Relaxed structures from a DFT study of randomly placed P atoms on Cu sites in Cu (Fm-3m); 12.0 per 100 lattice sites

They can include metastable forms, forms that only their symmetry keeps from distorting, and reference structures, such as a clean host or a free molecule. Many lattices were held, and may come from another functional. Learned potentials proposed many of the starting structures, and made any amorphous part.

A periodic cell (183 Cu and 25 P atoms), relaxed in PBEsol with the lattice free:
208
Lattice="3.5765 -8.9942 8.9629 3.528 -7.2105 -10.7513 12.4532 5.407 0.0359" pbc="T T T"
Cu 3.558 -7.184 -10.71
Cu 5.349 -7.215 -9.01
P 7.258 -5.598 -8.971
Cu 10.71 -5.514 -8.951
Cu 15.952 -3.604 -8.972
Cu 9.053 -3.629 -8.934
Cu 14.165 -1.861 -8.887
Cu 12.249 -3.576 -8.812
P 5.327 -9.048 -7.533
Cu 5.326 -5.362 -7.283
Cu 7.106 -3.643 -7.286
Cu 7.061 -7.279 -7.168
Cu 3.575 -7.217 -7.182
Cu 8.87 -5.484 -7.167
Cu 8.907 -9.042 -7.129
Cu 10.677 -7.264 -7.105
Cu 12.424 -5.411 -7.107
Cu 16.043 -5.356 -7.139
Cu 14.185 -3.581 -7.09
Cu 12.336 -1.773 -7.121
Cu 14.196 -0.019 -7.095
P 10.604 -3.75 -6.942
Cu 8.902 -10.803 -5.352
Cu 7.046 -9.046 -5.396
Cu 8.882 -7.263 -5.352
P 5.334 -7.214 -5.365
Cu 7.07 -5.459 -5.405
Cu 3.558 -5.4 -5.416
Cu 14.209 -5.365 -5.364
Cu 8.807 -3.66 -5.376
Cu 5.366 -3.602 -5.436
Cu 16.062 -3.604 -5.375
Cu 7.144 -1.816 -5.433
Cu 14.174 -1.821 -5.356
Cu 10.681 -9.038 -5.327
Cu 12.462 -7.206 -5.334
Cu 16.042 -7.149 -5.312
Cu 10.646 -5.45 -5.316
Cu 12.37 -3.568 -5.322
Cu 10.525 -1.79 -5.29
Cu 12.398 -0.02 -5.32
P 5.325 -10.928 -5.186
P 5.287 -5.511 -3.651
Cu 5.319 -1.806 -3.66
Cu 7.079 0.035 -3.665
Cu 8.89 -12.603 -3.569
Cu 14.238 -10.809 -3.601
Cu 5.322 -9.007 -3.574
Cu 8.895 -9.027 -3.566
Cu 12.466 -9.019 -3.565
Cu 3.518 -7.211 -3.638
Cu 7.107 -7.241 -3.565
Cu 10.683 -7.23 -3.565
Cu 14.232 -7.17 -3.564
Cu 8.868 -5.472 -3.588
Cu 12.44 -5.376 -3.566
Cu 7.013 -3.674 -3.585
Cu 3.598 -3.633 -3.577
Cu 14.194 -3.569 -3.583
Cu 14.199 0.017 -3.584
Cu 12.41 1.78 -3.56
Cu 7.128 -10.793 -3.545
Cu 10.686 -10.842 -3.524
Cu 16.026 -8.995 -3.495
Cu 17.793 -7.203 -3.468
Cu 15.98 -5.351 -3.533
Cu 10.62 -3.589 -3.51
Cu 12.386 -1.792 -3.535
Cu 10.601 -0.027 -3.546
Cu 8.751 -1.888 -3.431
P 8.931 -3.85 -1.875
P 6.891 -1.6 -1.909
Cu 5.295 0.07 -1.861
P 14.182 -12.792 -1.85
Cu 7.137 -12.614 -1.76
Cu 12.498 -10.859 -1.752
Cu 8.895 -10.784 -1.777
Cu 5.345 -10.745 -1.766
P 7.068 -8.971 -1.766
Cu 10.708 -9.007 -1.788
Cu 14.199 -8.969 -1.803
Cu 5.305 -7.193 -1.79
Cu 8.878 -7.246 -1.787
Cu 12.456 -7.167 -1.789
Cu 15.968 -7.14 -1.766
Cu 3.555 -5.404 -1.806
Cu 7.073 -5.372 -1.769
Cu 10.668 -5.425 -1.774
P 14.227 -5.39 -1.767
Cu 1.733 -3.626 -1.781
Cu 12.458 -3.573 -1.765
Cu 15.942 -3.573 -1.769
Cu 3.555 -1.811 -1.828
Cu 14.205 -1.739 -1.79
Cu 12.414 0.001 -1.77
P 9.001 0.213 -1.814
Cu 10.695 1.875 -1.765
Cu 12.458 3.64 -1.754
Cu 8.932 -14.393 -1.73
Cu 10.669 -12.635 -1.686
Cu 15.878 -10.87 -1.669
P 17.82 -8.919 -1.743
Cu 10.536 -1.792 -1.701
P 5.272 -3.552 -1.639
Cu 7.045 -14.423 0.01
P 8.755 -12.423 -0.009
Cu 10.675 -10.788 0.002
Cu 7.083 -10.75 0.013
P 14.234 -10.412 0.04
Cu 5.308 -8.971 -0.006
Cu 8.898 -8.972 0.016
Cu 16.075 -8.953 0.004
Cu 12.417 -8.944 -0.013
P 3.544 -7.204 -0.02
Cu 7.114 -7.197 0.004
Cu 10.674 -7.188 -0.004
Cu 14.239 -7.171 0.041
Cu 17.75 -7.149 0.009
Cu 5.359 -5.374 0.023
Cu 8.891 -5.424 0.009
Cu 12.473 -5.379 0.008
Cu 15.983 -5.389 0.032
Cu 3.564 -3.592 -0.015
Cu 10.666 -3.601 0.013
Cu 14.219 -3.561 0.026
Cu 7.247 -3.529 -0.009
Cu 1.811 -1.81 -0.038
Cu 5.382 -1.794 -0.023
Cu 12.429 -1.786 0.018
Cu 7.278 -0.112 -0.036
Cu 3.589 -0.015 -0.044
Cu 14.227 -0.001 0.023
Cu 5.366 1.751 0.025
Cu 12.428 1.795 0.029
P 10.725 3.643 0.036
Cu 10.653 -0.006 0.056
Cu 8.958 1.884 0.059
P 9.067 -1.841 0.455
Cu 12.504 -10.832 1.731
Cu 1.783 -3.634 1.717
Cu 3.632 -1.834 1.746
Cu 7.077 -12.604 1.779
Cu 5.305 -10.775 1.781
Cu 8.886 -10.79 1.787
Cu 7.076 -8.985 1.812
Cu 10.678 -8.996 1.788
Cu 5.309 -7.174 1.783
Cu 8.9 -7.183 1.769
Cu 16.014 -7.194 1.849
Cu 12.444 -7.149 1.793
Cu 3.565 -5.376 1.789
Cu 7.124 -5.388 1.794
Cu 10.695 -5.386 1.788
Cu 5.377 -3.593 1.811
Cu 12.467 -3.601 1.803
Cu 15.997 -3.573 1.794
Cu 14.226 -1.772 1.816
Cu 5.415 -0.074 1.793
Cu 12.458 0.021 1.832
Cu 14.197 -8.929 1.861
Cu 14.236 -5.388 1.858
Cu 8.943 -3.648 1.909
Cu 7.153 -1.828 1.858
Cu 8.956 0.005 1.911
Cu 10.661 1.837 1.873
Cu 10.769 -1.813 1.954
Cu 8.847 -9.003 3.529
P 12.408 -8.97 3.546
Cu 7.086 -10.844 3.573
Cu 5.293 -8.979 3.579
Cu 3.549 -7.17 3.595
Cu 7.051 -7.183 3.552
Cu 10.69 -7.189 3.565
Cu 14.187 -7.179 3.632
P 17.753 -7.208 3.621
Cu 5.313 -5.372 3.594
Cu 8.911 -5.432 3.617
Cu 16.017 -5.393 3.617
Cu 12.464 -5.348 3.638
Cu 3.529 -3.58 3.584
Cu 7.142 -3.626 3.623
Cu 14.269 -3.571 3.586
Cu 14.25 0.007 3.621
Cu 10.727 -3.617 3.708
Cu 8.945 -1.817 3.695
Cu 12.518 -1.78 3.65
Cu 10.745 0.038 3.669
Cu 7.07 -9.03 5.338
P 8.703 -7.281 5.259
Cu 5.347 -10.85 5.377
Cu 5.284 -7.182 5.384
Cu 12.458 -7.144 5.401
P 10.675 -5.459 5.358
Cu 7.095 -5.412 5.384
Cu 3.56 -5.35 5.402
Cu 14.279 -5.319 5.38
Cu 8.898 -3.618 5.427
P 12.561 -3.453 5.449
Cu 10.74 -1.754 5.436
Cu 14.295 -1.809 5.435
P 16.118 -3.616 5.461
Cu 5.378 -8.992 7.187
Cu 3.595 -7.197 7.201
Cu 7.111 -7.176 7.158
Cu 10.741 -7.222 7.191
Cu 8.92 -5.439 7.173
Cu 12.489 -5.321 7.159
Cu 14.242 -3.575 7.313

A periodic cell (183 Cu and 25 P atoms), relaxed in PBEsol with the lattice free:
208
Lattice="3.5695 -7.1711 -10.75 -10.7865 3.5743 -7.1851 7.1637 10.722 -3.5521" pbc="T T T"
Cu -3.626 1.759 -19.7
Cu -1.852 3.576 -19.662
Cu -0.044 5.373 -19.676
Cu -1.913 1.753 -17.977
Cu -5.449 -1.846 -17.905
Cu -3.66 -0.049 -17.943
Cu -3.657 3.587 -17.909
Cu -0.057 3.577 -17.927
Cu 1.732 5.322 -17.854
Cu 5.299 5.334 -17.862
Cu -1.861 5.38 -17.901
Cu -0.057 7.127 -17.893
P -0.299 1.776 -16.397
Cu -7.246 -1.895 -16.19
Cu -3.622 -1.863 -16.16
Cu -1.858 -0.071 -16.192
Cu -5.448 -0.046 -16.182
Cu -3.677 1.761 -16.162
Cu -5.405 -3.636 -16.14
Cu 3.484 1.689 -16.072
Cu -1.874 3.593 -16.139
Cu 5.321 3.568 -16.083
P 3.46 5.336 -16.097
Cu -3.651 5.377 -16.107
Cu -0.091 5.384 -16.105
Cu -1.858 7.166 -16.085
Cu 1.746 7.157 -16.145
Cu -0.022 8.908 -16.124
Cu 1.583 3.418 -16.004
Cu 0.112 0.103 -14.595
Cu -0.035 -3.65 -14.351
Cu -5.422 -1.838 -14.407
Cu -1.764 -1.82 -14.413
Cu -7.177 -0.061 -14.404
Cu -3.63 -0.06 -14.418
Cu -5.423 1.74 -14.388
Cu -1.815 1.757 -14.447
Cu -3.638 3.552 -14.357
Cu 1.736 5.378 -14.35
Cu 3.544 7.128 -14.351
Cu -3.604 -3.607 -14.335
Cu 1.716 -1.834 -14.344
Cu 3.563 -0.068 -14.255
Cu 5.346 1.827 -14.279
Cu 3.553 3.643 -14.333
Cu -1.879 5.409 -14.299
Cu 5.33 5.394 -14.313
Cu -3.669 7.153 -14.312
Cu -0.028 7.171 -14.301
Cu -1.794 8.896 -14.307
Cu 1.776 8.918 -14.323
P 2.033 1.766 -14.19
Cu 7.107 3.614 -14.241
P -0.154 3.853 -14.213
Cu -1.751 -0.037 -12.694
Cu -3.619 1.707 -12.663
Cu 0.002 1.832 -12.733
Cu -1.822 -3.577 -12.58
Cu -3.631 -1.769 -12.604
P -0.047 -1.789 -12.571
Cu -8.946 -0.017 -12.611
Cu -5.418 -0.045 -12.603
Cu 1.716 0.003 -12.563
Cu -7.191 1.74 -12.585
Cu -5.451 3.534 -12.609
Cu -1.825 3.522 -12.576
Cu -3.677 5.334 -12.569
Cu -0.022 -5.405 -12.511
Cu 1.762 -3.615 -12.534
P 3.625 -1.818 -12.515
Cu 5.386 0.026 -12.497
Cu 3.631 1.847 -12.497
Cu 7.116 1.833 -12.478
Cu 1.782 3.583 -12.513
Cu 5.29 3.668 -12.475
Cu 0.012 5.385 -12.474
Cu 3.455 5.44 -12.462
Cu 7.132 5.43 -12.461
Cu -5.421 7.116 -12.513
Cu 5.373 7.141 -12.493
Cu -1.878 7.161 -12.525
P 1.741 7.171 -12.5
Cu -3.631 8.937 -12.48
Cu -0.008 8.917 -12.497
Cu 3.52 8.851 -12.491
Cu -1.813 10.68 -12.509
P 8.756 3.643 -12.326
Cu -1.837 1.684 -10.892
Cu -3.664 3.493 -10.861
Cu -1.921 5.307 -10.858
Cu -0.036 -3.573 -10.799
Cu 3.562 -3.581 -10.758
Cu -1.874 -1.824 -10.78
Cu 1.772 -1.804 -10.781
Cu 5.354 -1.795 -10.751
Cu -0.069 -0.052 -10.828
Cu -7.15 -0.047 -10.76
Cu -3.633 -0.042 -10.797
Cu 3.56 -0.015 -10.785
Cu -8.969 1.703 -10.792
Cu -5.438 1.739 -10.823
P 1.992 1.818 -10.782
Cu -7.2 3.524 -10.76
P 7.288 7.34 -10.788
Cu -1.881 12.459 -10.763
Cu 1.772 -5.387 -10.736
Cu 5.353 1.796 -10.694
Cu 0.044 3.378 -10.719
Cu 7.091 3.605 -10.678
Cu -5.386 5.304 -10.741
P 5.187 5.266 -10.673
Cu 8.959 5.375 -10.715
Cu -3.639 7.125 -10.727
Cu -0.069 7.167 -10.723
Cu -5.41 8.888 -10.671
Cu -1.833 8.938 -10.708
Cu 1.769 8.924 -10.668
Cu -3.646 10.712 -10.684
Cu -0.03 10.678 -10.724
Cu 3.494 3.639 -10.626
Cu 1.705 5.426 -10.568
Cu 3.609 7.14 -10.646
P -0.277 5.265 -9.272
P -3.695 1.783 -9.099
Cu -1.878 3.46 -9.11
Cu 1.805 -3.558 -8.996
Cu -0.011 -1.787 -8.982
Cu 3.568 -1.761 -8.96
Cu -1.893 -0.064 -8.984
Cu -5.386 -0.001 -8.954
Cu 5.351 -0.001 -8.952
Cu 1.731 0.058 -9.032
P -0.178 1.553 -9.036
Cu -7.227 1.75 -8.961
Cu -9.032 3.491 -9.013
Cu -5.391 3.502 -8.988
Cu -3.622 5.312 -8.965
Cu 7.139 5.378 -8.954
Cu -1.834 7.106 -8.979
Cu -0.078 12.49 -8.958
Cu 3.563 1.805 -8.917
Cu 5.35 3.612 -8.888
Cu -7.207 5.257 -8.92
Cu -5.418 7.078 -8.941
Cu 5.47 7.213 -8.875
Cu -3.617 8.905 -8.948
Cu 3.587 8.949 -8.909
Cu -0.039 8.955 -8.908
Cu -1.839 10.72 -8.926
Cu 1.748 10.768 -8.911
Cu 1.668 3.616 -8.808
Cu 3.598 5.447 -8.822
P 1.947 7.279 -8.75
Cu -1.643 5.16 -7.297
Cu -1.805 -1.769 -7.18
Cu 1.831 -1.735 -7.204
Cu -3.606 0.023 -7.174
Cu -0.021 0.035 -7.179
P 3.544 0.003 -7.171
Cu -5.417 1.773 -7.172
Cu -1.696 1.841 -7.202
Cu 5.348 1.785 -7.166
P -7.144 3.506 -7.169
Cu -3.563 3.496 -7.219
Cu -5.401 5.287 -7.187
P 7.418 6.991 -7.214
Cu -3.601 7.091 -7.207
Cu 0.028 7.117 -7.224
P 5.287 9.235 -7.249
Cu 1.823 1.769 -7.141
Cu 3.618 3.63 -7.108
Cu 1.878 5.446 -7.071
Cu -1.843 8.885 -7.134
Cu 1.744 8.977 -7.079
Cu -0.084 10.716 -7.078
Cu 3.538 10.787 -7.143
Cu 5.427 5.458 -7.041
Cu 3.719 7.271 -7.003
P 0.225 3.523 -6.829
P -1.679 6.82 -5.598
Cu -3.55 5.305 -5.485
Cu 7.051 8.783 -5.487
Cu 0.031 -1.743 -5.408
Cu 1.832 -0.031 -5.368
Cu -1.814 0.095 -5.422
P -3.586 1.817 -5.428
Cu -5.372 3.531 -5.384
Cu -1.774 3.507 -5.358
Cu 0.065 5.339 -5.352
Cu 0.105 1.785 -5.285
Cu 3.601 1.77 -5.337
Cu 3.608 5.383 -5.265
Cu 1.802 7.201 -5.275
Cu 3.578 9.023 -5.273
Cu 5.384 10.744 -5.342
Cu 1.893 3.588 -5.234
P 5.273 7.068 -5.045
Cu 0.002 -0.005 -3.624
Cu -1.791 1.813 -3.554
P 1.847 1.723 -3.496
Cu 3.615 3.521 -3.5
Cu -0.007 3.607 -3.506
Cu 1.818 5.397 -3.498
Cu 3.576 7.226 -3.483
Cu 5.397 9.043 -3.485
Cu 0.013 1.754 -1.784
Cu 1.804 3.534 -1.767
P 0.07 -0.081 -0.18

A periodic cell (183 Cu and 25 P atoms), relaxed in PBEsol with the lattice free:
208
Lattice="0.0647 7.1755 10.7011 -0.0354 -10.7723 7.14 14.3358 0.0725 0.0379" pbc="T T T"
Cu 10.701 -0.016 0.105
Cu 7.17 0.053 0.067
Cu 0.04 -1.781 1.688
Cu 3.532 -1.758 1.757
P 7 -1.599 1.805
Cu 1.774 -0.004 1.781
Cu 5.312 0.052 1.799
Cu 12.616 0.058 1.842
P 10.952 -1.635 1.899
Cu 8.955 0.069 1.852
P 0.087 -3.523 3.296
Cu 10.741 -3.572 3.531
Cu 7.162 -3.53 3.475
Cu 8.982 -1.801 3.478
Cu 5.402 -5.341 3.578
Cu 3.594 -3.547 3.569
Cu 1.754 -1.789 3.576
Cu 5.369 -1.765 3.554
Cu 0.031 0.039 3.594
Cu 3.567 -0.001 3.579
Cu 7.177 0.048 3.587
Cu 10.807 0.02 3.589
Cu 1.817 1.793 3.581
Cu 5.358 1.832 3.62
Cu 8.995 1.849 3.606
Cu 12.584 1.875 3.64
Cu 12.695 -1.774 3.675
Cu 12.646 -3.729 5.243
Cu 10.696 -5.37 5.338
Cu 8.965 -3.565 5.344
Cu 10.787 -1.851 5.343
Cu 3.638 -1.783 5.34
Cu 7.198 -1.735 5.309
Cu 8.998 0.015 5.322
Cu 7.198 1.84 5.343
Cu 12.397 -7.202 5.351
Cu 1.705 -7.086 5.371
Cu 5.412 -7.119 5.41
Cu 8.894 -7.137 5.431
Cu 3.62 -5.33 5.383
Cu 7.146 -5.328 5.382
Cu 5.396 -3.552 5.362
Cu 1.846 -3.507 5.378
Cu 1.83 -0.011 5.366
Cu 5.397 0.038 5.354
Cu 12.563 0.059 5.413
Cu 0.053 1.833 5.384
Cu 3.611 1.827 5.397
Cu 10.776 1.835 5.371
Cu 12.585 3.653 5.411
P 0.241 -5.258 5.457
P 0.064 -1.615 5.545
Cu 1.882 3.602 5.506
P 7.196 -3.368 7
Cu 1.711 -8.886 7.144
P 14.044 -7.398 7.073
Cu 12.719 -5.418 7.115
Cu 10.856 -3.683 7.142
Cu 5.411 -1.76 7.145
Cu 9.014 -1.78 7.09
Cu 12.6 -1.821 7.083
Cu 3.648 -0.009 7.141
P 10.753 -0.04 7.088
Cu 7.188 0.059 7.117
P 1.89 1.672 7.068
Cu 8.986 1.825 7.124
Cu 5.441 1.851 7.132
Cu 7.243 3.639 7.134
Cu 10.751 3.651 7.144
Cu 12.412 -9.022 7.165
Cu 5.335 -8.934 7.166
Cu 8.929 -8.919 7.226
Cu 3.569 -7.121 7.195
Cu 10.707 -7.079 7.183
Cu 5.396 -5.352 7.238
Cu 1.849 -5.345 7.186
Cu 8.884 -5.311 7.168
Cu 0.064 -3.593 7.167
Cu 3.609 -3.558 7.199
Cu 1.833 -1.777 7.212
Cu 0.041 0.081 7.216
Cu 12.513 1.86 7.171
Cu 14.354 3.64 7.222
P 3.828 3.826 7.195
Cu 7.132 -7.123 7.252
Cu 3.518 -8.989 8.923
Cu 5.455 -3.554 8.925
Cu 12.625 -3.623 8.929
Cu 8.972 -3.549 8.917
P 3.643 -1.759 8.926
Cu 10.794 -1.798 8.855
Cu 7.23 -1.744 8.899
Cu 9.002 0.02 8.877
Cu 12.479 0.009 8.933
Cu 1.825 0.073 8.907
Cu 5.431 0.053 8.896
Cu 7.223 1.829 8.92
Cu 10.715 1.841 8.933
Cu 3.644 1.857 8.856
Cu 1.853 3.528 8.854
Cu 8.98 3.649 8.921
Cu 12.485 3.687 8.944
Cu 7.234 5.424 8.947
Cu 10.73 5.428 8.94
Cu 14.353 5.46 8.926
Cu 7.137 -8.922 8.985
Cu 10.738 -8.924 8.983
Cu 14.295 -8.909 8.965
P 1.8 -7.287 8.977
P 5.279 -7.332 8.968
Cu 8.987 -7.12 8.967
Cu 12.541 -7.135 8.972
Cu 0.139 -5.456 9.001
Cu 3.552 -5.364 8.988
P 10.86 -5.357 8.952
Cu 1.81 -3.541 8.984
Cu 14.303 -1.74 9.011
P 14.028 1.854 9.019
Cu 5.475 3.622 8.955
Cu 3.692 5.411 8.962
P 7.283 -5.324 9.098
Cu 0.046 3.561 10.615
Cu 1.847 5.371 10.612
Cu 3.518 -7.135 10.727
Cu 7.153 -7.133 10.717
Cu 5.404 -5.349 10.701
Cu 0.041 -3.606 10.741
Cu 10.802 -3.59 10.661
Cu 3.641 -3.508 10.712
Cu 7.179 -3.531 10.728
P 8.963 -1.793 10.689
P 12.548 -1.804 10.711
Cu 1.842 -1.703 10.703
Cu 5.372 -1.738 10.694
Cu 7.201 -0.003 10.674
Cu 10.709 -0.031 10.709
Cu 3.631 0.06 10.657
Cu 14.327 0.141 10.691
Cu 1.846 1.819 10.707
Cu 5.414 1.808 10.696
Cu 8.982 1.8 10.674
Cu 12.453 1.871 10.726
Cu 3.625 3.576 10.712
Cu 5.431 5.408 10.727
Cu 12.588 5.446 10.697
Cu 0.058 -7.186 10.766
Cu 10.759 -7.127 10.761
Cu 8.99 -5.357 10.762
Cu 12.577 -5.386 10.768
Cu 7.21 3.614 10.763
Cu 10.726 3.676 10.779
P 1.899 -5.194 10.894
Cu 8.958 5.386 10.855
P 1.652 0.05 12.33
Cu 12.486 -0.032 12.443
Cu 1.885 3.607 12.436
Cu 5.376 -7.126 12.52
Cu 8.961 -7.129 12.511
Cu 0.06 -5.403 12.537
Cu 3.62 -5.326 12.527
Cu 7.168 -5.321 12.522
Cu 10.757 -5.305 12.545
Cu 12.588 -3.561 12.51
Cu 1.857 -3.504 12.517
Cu 5.366 -3.51 12.513
Cu 8.961 -3.546 12.48
Cu 7.16 -1.776 12.507
Cu 10.748 -1.843 12.512
Cu 14.34 -1.706 12.521
Cu 8.952 -0.064 12.485
Cu 5.439 0.024 12.496
Cu 3.624 1.741 12.536
Cu 7.189 1.745 12.473
Cu 10.735 1.774 12.484
Cu 14.281 1.883 12.542
P 8.963 3.325 12.466
Cu 5.371 3.584 12.481
Cu 12.58 3.691 12.484
Cu 3.603 -1.653 12.553
Cu 1.816 -1.626 14.248
P 12.315 1.601 14.187
Cu 5.435 -5.278 14.312
Cu 8.942 -5.302 14.285
Cu 12.546 -5.317 14.302
Cu 0.067 -3.572 14.262
Cu 3.59 -3.5 14.332
Cu 7.158 -3.527 14.311
P 10.731 -3.528 14.306
Cu 8.956 -1.813 14.344
Cu 12.526 -1.808 14.305
Cu 5.41 -1.749 14.327
Cu 7.239 -0.007 14.307
Cu 10.664 -0.045 14.285
Cu 14.259 0.134 14.31
Cu 1.824 1.81 14.254
Cu 8.937 1.798 14.296
Cu 1.84 -5.338 14.37
P 3.79 0.06 14.453
Cu 14.345 -1.751 16.029
Cu 12.486 -3.565 16.074
P 1.831 -3.531 16.065
Cu 5.428 -3.525 16.113
Cu 7.207 -1.759 16.144
Cu 10.696 -1.796 16.131
Cu 3.584 -1.702 16.092
Cu 8.948 -3.582 16.155
Cu 0.032 -3.613 17.784
Cu 3.565 -3.55 17.816
